Relaxed surfaces of AgHg2AlS4 (I-42m)

Miller indices refer to the conventional cell with roughly a = 5.8 Å, c = 10.9 Å. A slab's termination, or an adsorbate's site, needn't be the most stable one. Unless it was free, the lattice is the bulk crystal's, which may come from another functional.

A (110) slab (6 Ag, 6 Al, 12 Hg and 24 S atoms), relaxed in r2SCAN+rVV10:
48
Lattice="8.2244 0 0 0 10.9611 0 0 0 26.7366" pbc="T T F"
S 4.028 1.049 7.153
S 0.085 6.529 7.153
Hg 2.859 2.802 8.079
Hg 1.254 8.283 8.079
S 6.475 4.005 8.879
S 5.862 9.486 8.879
Al 8.171 5.456 9.098
Al 4.165 10.936 9.098
S 2.02 4.475 9.497
S 2.092 9.956 9.497
Ag 4.59 5.269 9.757
Ag 7.747 10.749 9.757
S 4.271 1.198 11.059
Hg 6.194 3.006 11.133
S 8.066 6.678 11.059
Hg 6.143 8.486 11.133
S 0.021 1.411 11.542
Hg 2.255 2.645 11.454
S 4.091 6.892 11.542
Hg 1.857 8.126 11.454
Ag 4.197 0.025 13.368
Al 0.013 0.091 13.368
S 5.907 4.213 13.368
S 2.198 4.325 13.368
Ag 8.139 5.505 13.368
Al 4.099 5.571 13.368
S 6.429 9.693 13.368
S 1.914 9.806 13.368
S 0.021 1.411 15.194
S 4.091 6.892 15.194
Hg 2.255 2.645 15.283
Hg 1.857 8.126 15.283
Hg 6.194 3.006 15.604
Hg 6.143 8.486 15.604
S 4.271 1.198 15.677
S 8.066 6.678 15.677
Ag 4.59 5.269 16.979
Ag 7.747 10.749 16.979
S 2.02 4.475 17.24
S 2.092 9.956 17.24
Al 8.171 5.456 17.639
Al 4.165 10.936 17.639
S 6.475 4.005 17.858
S 5.862 9.486 17.858
Hg 2.859 2.802 18.657
Hg 1.254 8.283 18.657
S 4.028 1.049 19.584
S 0.085 6.529 19.584

A (211) slab (5 Ag, 5 Al, 10 Hg and 20 S atoms), relaxed in r2SCAN+rVV10 with the first 15 atoms held:
40
Lattice="6.8517 0 0 -0.5522 10.6903 0 0 0 27.4113" pbc="T T F"
S 1.571 8.408 11.462
Al 6.3 9.108 11.754
S 0.921 4.525 12.261
Hg 5.342 5.281 12.387
S 6.717 0.496 12.62
Ag 4.384 1.454 13.019
S 5.305 7.696 13.203
Hg 2.874 8.318 13.652
S 4.039 3.79 13.993
Al 1.916 4.49 14.284
S 2.837 10.598 14.792
Hg 0.958 0.663 14.917
S 1.781 6.568 15.15
Ag 6.3 7.527 15.55
S 0.921 3.078 15.734
S 3.423 2.859 7.081
Hg 2.071 4.706 7.453
S 1.077 6.801 7.876
S 6.602 2.693 8.741
Hg 5.952 6.092 8.903
Ag 6.434 0.346 8.952
Al 4.39 2.979 9.071
S 5.253 8.896 9.74
S 4.149 5.084 10.048
Ag 1.759 6.082 10.407
Hg 3.13 10.064 10.433
S 3.327 1.763 10.676
Hg 0.734 2.274 11.053
Hg 5.266 3.347 16.284
S 5.948 9.875 16.48
Al 3.808 10.559 16.85
S 5.256 5.806 17.112
Hg 2.932 6.691 17.675
Ag 2.334 3.234 17.835
S 4.337 1.814 17.941
S 2.93 9.131 18.349
Hg 0.506 9.131 18.573
Al -0.3 6.197 18.872
S 1.597 5.161 19.186
S 5.931 7.878 20.073

A (110) slab (3 Ag, 3 Al, 6 Hg and 12 S atoms), relaxed in r2SCAN+rVV10 with the first 8 atoms held:
24
Lattice="6.8517 0 0 -1.9158 6.5785 0 0 0 24.8554" pbc="T T F"
S 5.857 0.746 11.312
Hg 3.426 0 11.487
Hg -0.958 3.289 11.487
S 1.474 4.035 11.662
Ag 0 0 13.543
S 2.333 1.038 13.543
Al 2.468 3.289 13.543
S 4.591 4.048 13.543
S 1.534 3.99 6.867
S 5.866 0.74 7.541
Hg -0.524 3.222 7.859
Hg 1.696 6.181 7.859
Ag 2.291 3.422 9.247
Al 6.847 0.004 9.408
S 2.115 0.829 9.449
S 4.731 4.316 9.449
S 1.415 4.079 15.372
Hg 3.328 0.051 15.719
S 5.807 0.784 15.747
Hg 5.818 3.369 15.719
Ag 2.814 3.03 17.175
Al -1.618 6.355 17.179
S 2.155 0.707 17.858
S 4.859 4.312 17.858

A (100) slab (4 Ag, 4 Al, 8 Hg and 16 S atoms), relaxed in r2SCAN+rVV10:
32
Lattice="5.8155 0 0 0 10.9611 0 0 0 25.7836" pbc="T T F"
S 4.76 4.072 7.007
S 1.055 6.889 7.007
Al 0 5.481 8.357
Hg 2.992 3.742 8.457
Hg 2.824 7.219 8.457
Ag 0 0 9.625
S 1.195 4.241 9.917
S 4.621 6.72 9.917
S 3.955 1.397 10.034
S 1.861 9.564 10.034
Hg 5.738 2.483 11.45
Ag 2.908 5.481 11.372
Hg 0.078 8.478 11.45
Al 2.908 0 11.462
S 1.598 1.242 12.841
S 4.218 9.719 12.841
S 4.506 4.239 12.943
S 1.31 6.722 12.943
Hg 2.83 2.998 14.334
Al 0 5.481 14.322
Hg 2.985 7.963 14.334
Ag 0 0 14.412
S 1.047 4.083 15.75
S 4.769 6.878 15.75
S 4.102 1.239 15.867
S 1.713 9.722 15.867
Ag 2.908 5.481 16.158
Hg 0.084 1.738 17.327
Hg 5.731 9.223 17.327
Al 2.908 0 17.427
S 1.853 1.408 18.777
S 3.963 9.553 18.777
